Relaxed structures from a DFT study of the reaction O-H* + Zr(NMe2)4 → O-Zr(NMe2)3* + HNMe2 (first ligand exchange) on α-cristobalite SiO2(101) with 4.9 single silanols per nm²

They can include metastable forms and reference structures, such as a clean host or a free molecule. Learned potentials proposed many of the starting structures, and made any amorphous part.

A slab (C6H33N3O64Si32Zr), relaxed in r2SCAN+rVV10 with the first 40 atoms held:
139
Lattice="12.8567 0 0 -2.0524 12.6918 0 0 0 27.5" pbc="T T F"
H 7.08 2.814 6
H 3.353 5.987 6
H -0.375 9.16 6
H 8.755 12.333 6
H 1.73 0.184 6.474
H 10.859 3.357 6.474
H 7.132 6.53 6.474
H 3.405 9.703 6.474
O 5.86 1.102 7.332
O 2.133 4.275 7.332
O 11.262 7.448 7.332
O 7.535 10.621 7.332
Si 6.589 2.542 7.355
Si 2.862 5.715 7.355
Si -0.866 8.888 7.355
Si 8.264 12.061 7.355
Si 2.254 0.295 7.843
O 9.267 0.518 7.773
Si 11.383 3.467 7.843
O 5.539 3.691 7.773
Si 7.656 6.64 7.843
O 1.812 6.864 7.773
Si 3.929 9.813 7.843
O 10.941 10.037 7.773
O 0 2.816 7.898
O 9.129 5.989 7.898
O 5.402 9.162 7.898
O 1.675 12.335 7.898
Si 5.232 0.017 8.345
O 2.383 1.84 8.29
Si 1.505 3.19 8.345
O 11.512 5.013 8.29
Si 10.634 6.363 8.345
O 7.785 8.186 8.29
Si 6.907 9.536 8.345
O 4.058 11.358 8.29
O 7.806 2.577 8.414
O 4.078 5.75 8.414
O 0.351 8.923 8.414
O 9.481 12.096 8.414
Si 5.38 4.894 8.85
Si 9.106 1.719 8.854
O 10.407 2.676 8.864
O 6.681 5.85 8.862
Si 1.65 8.063 8.85
O 2.952 9.019 8.863
Si 10.779 11.237 8.853
O -0.777 12.194 8.863
O 5.229 0.69 9.812
O 1.525 3.812 9.833
O 10.662 7 9.825
O 6.914 10.186 9.824
O 1.462 7.449 10.332
O 10.574 10.654 10.345
O 8.928 1.144 10.356
O 5.206 4.329 10.352
O 9.214 5.329 11.242
O 5.479 8.515 11.239
O 1.727 11.708 11.188
Si 4.554 0.435 11.255
O 0.064 2.158 11.267
Si 0.859 3.57 11.279
Si 9.994 6.75 11.265
Si 6.265 9.928 11.273
O -0.152 4.789 11.605
O 8.969 7.951 11.598
O 3.561 1.644 11.653
O 5.234 11.113 11.654
Si 9.402 1.348 11.894
Si 5.679 4.552 11.884
Si 1.943 7.692 11.859
Si 11.085 10.843 11.873
O 3.412 7.072 12.12
O -0.302 10.223 12.071
O 10.867 0.734 12.159
O 7.143 3.926 12.151
O 2.076 9.262 12.172
O 9.514 2.912 12.278
O 5.809 6.116 12.264
Si 1.246 10.644 12.331
O -1.664 12.408 12.256
O 5.749 0.454 12.35
Si 12.422 1.095 12.393
O 2.003 3.588 12.42
Si 8.693 4.296 12.383
O 11.15 6.772 12.396
Si 4.948 7.477 12.372
O 7.439 9.948 12.386
Si -0.375 5.921 12.744
Si 8.755 9.078 12.744
Si 5.001 12.283 12.743
O 8.335 0.57 12.835
Si 3.355 2.779 12.802
O 4.617 3.794 12.831
O 0.89 6.924 12.825
O 10.037 10.058 12.832
O 8.922 4.983 13.847
O 5.141 8.171 13.839
O 1.544 11.286 13.75
O -0.194 1.745 13.869
H 0.704 1.665 14.22
H 6.172 2.033 14.151
H 9.83 4.948 14.177
O -0.717 5.212 14.172
H 6.049 8.177 14.173
O 8.402 8.356 14.163
O 4.639 11.647 14.211
O 3.088 2.144 14.26
H 8.749 7.468 14.302
H 4.734 10.692 14.324
H -0.281 4.376 14.367
H 3.822 1.905 14.892
C 6.234 2.025 15.237
H 7.24 1.687 15.522
H -0.215 10.369 15.54
Zr 2.257 11.992 15.479
H 6.123 3.062 15.58
H -1.484 11.593 15.597
N 5.207 1.167 15.806
H 1.525 9.074 16.049
C -0.606 11.199 16.133
H 3.1 8.291 16.196
N 0.397 12.23 16.319
N 3.121 10.386 16.426
H 0.989 1.051 16.505
C 2.473 9.103 16.591
H 5.082 9.649 16.718
H 4.898 11.397 16.919
C 1.89 0.676 17.015
H 2.602 1.5 17.067
C 4.405 10.435 17.089
H -0.961 10.791 17.091
C 5.265 1.186 17.264
H 6.293 1.062 17.631
H 2.26 8.88 17.647
H 4.665 0.368 17.704
H 4.86 2.113 17.69
H 1.587 0.42 18.042
H 4.313 10.293 18.176

A slab (C6H33N3O64Si32Zr), relaxed in r2SCAN+rVV10 with the first 40 atoms held:
139
Lattice="12.8567 0 0 -2.0524 12.6918 0 0 0 27.5" pbc="T T F"
H 7.08 2.814 6
H 3.353 5.987 6
H -0.375 9.16 6
H 8.755 12.333 6
H 1.73 0.184 6.474
H 10.859 3.357 6.474
H 7.132 6.53 6.474
H 3.405 9.703 6.474
O 5.86 1.102 7.332
O 2.133 4.275 7.332
O 11.262 7.448 7.332
O 7.535 10.621 7.332
Si 6.589 2.542 7.355
Si 2.862 5.715 7.355
Si -0.866 8.888 7.355
Si 8.264 12.061 7.355
Si 2.254 0.294 7.843
O 9.266 0.518 7.774
Si 11.383 3.467 7.843
O 5.539 3.691 7.774
Si 7.656 6.64 7.843
O 1.812 6.864 7.774
Si 3.929 9.813 7.843
O 10.942 10.037 7.774
O 0 2.816 7.898
O 9.129 5.989 7.898
O 5.402 9.162 7.898
O 1.675 12.335 7.898
Si 5.232 0.017 8.345
O 2.383 1.84 8.29
Si 1.505 3.19 8.345
O 11.512 5.013 8.29
Si 10.634 6.363 8.345
O 7.785 8.186 8.29
Si 6.907 9.536 8.345
O 4.058 11.358 8.29
O 7.806 2.577 8.414
O 4.078 5.75 8.414
O 0.351 8.923 8.414
O 9.48 12.096 8.414
Si 9.107 1.719 8.852
O 10.407 2.677 8.865
Si 5.378 4.892 8.853
O 6.68 5.849 8.863
Si 1.651 8.063 8.852
O 2.952 9.021 8.863
Si 10.779 11.238 8.852
O -0.776 12.193 8.864
O 5.231 0.682 9.815
O 1.522 3.829 9.824
O 10.654 7.002 9.826
O 6.913 10.188 9.823
O 1.473 7.461 10.34
O 10.572 10.66 10.346
O 8.938 1.139 10.354
O 5.2 4.319 10.352
O 5.478 8.516 11.24
O 1.726 11.716 11.214
Si 4.548 0.445 11.257
O 0.067 2.176 11.257
Si 0.855 3.593 11.269
O 9.195 5.349 11.252
Si 9.985 6.763 11.268
Si 6.259 9.932 11.27
O 3.553 1.657 11.629
O -0.163 4.807 11.592
O 8.97 7.973 11.601
O 5.228 11.121 11.647
Si 9.412 1.358 11.889
Si 5.668 4.534 11.888
Si 1.942 7.704 11.872
Si 11.081 10.861 11.872
O -0.31 10.234 12.08
O 10.877 0.752 12.173
O 7.137 3.919 12.152
O 3.412 7.093 12.151
O 2.066 9.273 12.197
O -1.658 12.427 12.247
O 9.515 2.924 12.26
O 5.797 6.102 12.255
O 5.746 0.472 12.354
Si 12.434 1.118 12.392
O 2.004 3.624 12.401
Si 8.683 4.301 12.384
O 11.142 6.784 12.399
Si 4.958 7.474 12.377
O 7.429 9.965 12.387
Si 1.234 10.654 12.353
Si -0.383 5.93 12.74
Si 8.75 9.101 12.743
Si 5.001 12.302 12.72
O 8.344 0.574 12.827
Si 3.331 2.776 12.795
O 4.611 3.773 12.84
O 0.884 6.931 12.828
O 10.028 10.086 12.835
O 5.199 8.16 13.84
O 1.517 11.297 13.78
O -0.168 1.773 13.863
O 8.916 4.969 13.854
H 6.116 8.148 14.148
H 0.751 1.767 14.171
O 3.001 2.121 14.224
H 9.826 4.935 14.179
O -0.723 5.213 14.165
O 8.385 8.389 14.165
O 4.623 11.666 14.196
H -0.285 4.377 14.356
H 8.79 7.535 14.35
H 4.94 10.777 14.407
H 6.476 1.467 14.601
H 3.715 1.673 14.799
H -0.406 12.378 15.116
H 5.753 2.901 15.311
C 6.022 1.854 15.509
Zr 2.425 11.7 15.526
N 4.842 1.084 15.903
H 2.043 8.889 15.916
H 3.677 8.211 15.952
H -1.286 11.234 16.137
C -0.521 12.024 16.143
H 6.786 1.856 16.298
C 2.999 8.914 16.452
N 3.54 10.263 16.467
H 1.138 0.164 16.747
H 5.568 9.694 16.689
N 0.741 11.532 16.664
H 4.001 2.773 16.869
C 4.254 1.725 17.084
C 4.811 10.351 17.147
H 5.195 11.375 17.117
H 3.346 1.208 17.39
H 2.809 8.546 17.471
H 4.954 1.726 17.931
H -0.142 10.187 18.032
C 0.597 11.001 18
H 4.73 10.054 18.203
H 1.551 10.616 18.362
H 0.253 11.775 18.704

A slab (C6H33N3O64Si32Zr), relaxed in r2SCAN+rVV10 with the first 40 atoms held:
139
Lattice="12.8567 0 0 -2.0524 12.6918 0 0 0 27.5" pbc="T T F"
H 7.08 2.814 6
H 3.353 5.987 6
H -0.375 9.16 6
H 8.755 12.333 6
H 1.73 0.184 6.474
H 10.859 3.357 6.474
H 7.132 6.53 6.474
H 3.405 9.703 6.474
O 5.86 1.102 7.332
O 2.133 4.275 7.332
O 11.262 7.448 7.332
O 7.535 10.621 7.332
Si 6.589 2.542 7.355
Si 2.862 5.715 7.355
Si -0.866 8.888 7.355
Si 8.264 12.061 7.355
Si 2.254 0.295 7.843
O 9.267 0.518 7.773
Si 11.383 3.467 7.843
O 5.539 3.691 7.773
Si 7.656 6.64 7.843
O 1.812 6.864 7.773
Si 3.929 9.813 7.843
O 10.941 10.037 7.773
O 0 2.816 7.898
O 9.129 5.989 7.898
O 5.402 9.162 7.898
O 1.675 12.335 7.898
Si 5.232 0.017 8.345
O 2.383 1.84 8.29
Si 1.505 3.19 8.345
O 11.512 5.013 8.29
Si 10.634 6.363 8.345
O 7.785 8.186 8.29
Si 6.907 9.536 8.345
O 4.058 11.358 8.29
O 7.806 2.577 8.414
O 4.078 5.75 8.414
O 0.351 8.923 8.414
O 9.481 12.096 8.414
Si 9.107 1.721 8.848
Si 10.775 11.238 8.85
O 10.407 2.679 8.862
Si 5.377 4.888 8.853
O 6.678 5.846 8.865
Si 1.651 8.069 8.861
O 2.957 9.018 8.863
O -0.775 12.189 8.865
O 5.28 0.654 9.821
O 1.533 3.83 9.825
O 10.66 7.003 9.824
O 6.904 10.16 9.833
O 8.935 1.15 10.347
O 5.185 4.287 10.344
O 10.527 10.671 10.341
O 1.466 7.545 10.383
O 0.071 2.166 11.233
O 9.148 5.371 11.221
O 1.759 11.667 11.204
Si 4.597 0.39 11.254
Si 0.864 3.578 11.265
Si 9.969 6.768 11.256
O 5.462 8.537 11.317
Si 6.252 9.953 11.293
O 3.562 1.599 11.549
O -0.145 4.794 11.601
O 8.97 7.988 11.589
O 5.259 11.179 11.625
Si 9.4 1.392 11.878
Si 5.637 4.501 11.884
Si 1.906 7.751 11.933
Si 11.047 10.865 11.86
O -0.339 10.233 12.007
O 10.863 0.773 12.159
O 9.527 2.966 12.228
O 7.118 3.916 12.158
O 5.727 6.071 12.231
O 3.372 7.133 12.199
O -1.679 12.428 12.252
O 5.739 0.431 12.397
Si 12.417 1.124 12.373
O 2.019 3.573 12.399
Si 8.662 4.32 12.362
O 11.117 6.751 12.396
Si 4.933 7.464 12.416
O 2.002 9.301 12.382
O 7.435 9.976 12.397
Si 1.17 10.695 12.372
Si 3.335 2.685 12.725
Si -0.402 5.91 12.746
Si 8.743 9.101 12.746
O 8.328 0.656 12.826
O 4.598 3.696 12.836
O 10.023 10.085 12.846
Si 5.038 12.301 12.778
O 0.844 6.934 12.851
O -0.186 1.808 13.836
O 8.898 5.004 13.828
O 1.271 11.522 13.75
O 5.185 8.04 13.916
H 3.205 0.933 14.092
H 0.731 1.775 14.144
O 3.016 1.887 14.113
H 9.812 4.979 14.145
O -0.738 5.17 14.161
H 6.111 8.195 14.15
O 8.4 8.356 14.157
O 4.862 11.633 14.222
H -0.404 4.273 14.272
H 8.709 7.448 14.256
H 1.674 11.119 14.633
H 6.36 2.045 14.841
H 3.213 8.953 15.196
H 1.466 8.759 15.325
H 5.013 2.794 15.7
C 5.936 2.219 15.832
C 2.348 9.186 15.824
N 2.202 10.631 15.999
Zr 4.024 11.741 16.009
H 5.43 9.334 16.053
H 6.645 2.833 16.402
H 0.126 10.539 16.394
N 5.675 0.961 16.505
H 2.469 8.671 16.786
C 1.047 10.948 16.83
H 6.922 9.723 16.914
H 0.918 12.03 16.909
C 5.83 9.66 17.021
N 5.251 10.932 17.418
H 5.604 8.866 17.745
C 5.073 1.124 17.813
H 4.088 1.605 17.751
H 1.145 10.533 17.843
H 4.928 0.148 18.3
H 5.705 1.727 18.479
C 5.75 11.392 18.692
H 6.842 11.514 18.675
H 5.313 12.358 18.951
H 5.513 10.683 19.498
